Relaxed crystal structures

Sm2Ti2O5S2 (I4/mmm), relaxed in r2SCAN:
{"group": "I4/mmm", "cell": {"a": 3.819, "c": 23.132}, "sites": [["Sm", "4e", 0, 0, 0.3345], ["Ti", "4e", 0, 0, 0.0776], ["O", "2a", 0, 0, 0], ["O", "8g", 0, 0.5, 0.097], ["S", "4e", 0, 0, 0.2037]]}

TiO2 (I4/mmm), relaxed in r2SCAN:
{"group": "I4/mmm", "cell": {"a": 10.06, "c": 5.928}, "sites": [["Ti", "8h", 0.1774, 0.1774, 0], ["O", "8i", 0.2054, 0, 0], ["O", "8f", 0.25, 0.25, 0.25]]}

Mg2TiO4 (I4/mmm), relaxed in r2SCAN:
{"group": "I4/mmm", "cell": {"a": 4.012, "c": 8.795}, "sites": [["Mg", "4d", 0, 0.5, 0.25], ["Ti", "2a", 0, 0, 0], ["O", "4c", 0, 0.5, 0], ["O", "4e", 0, 0, 0.2204]]}
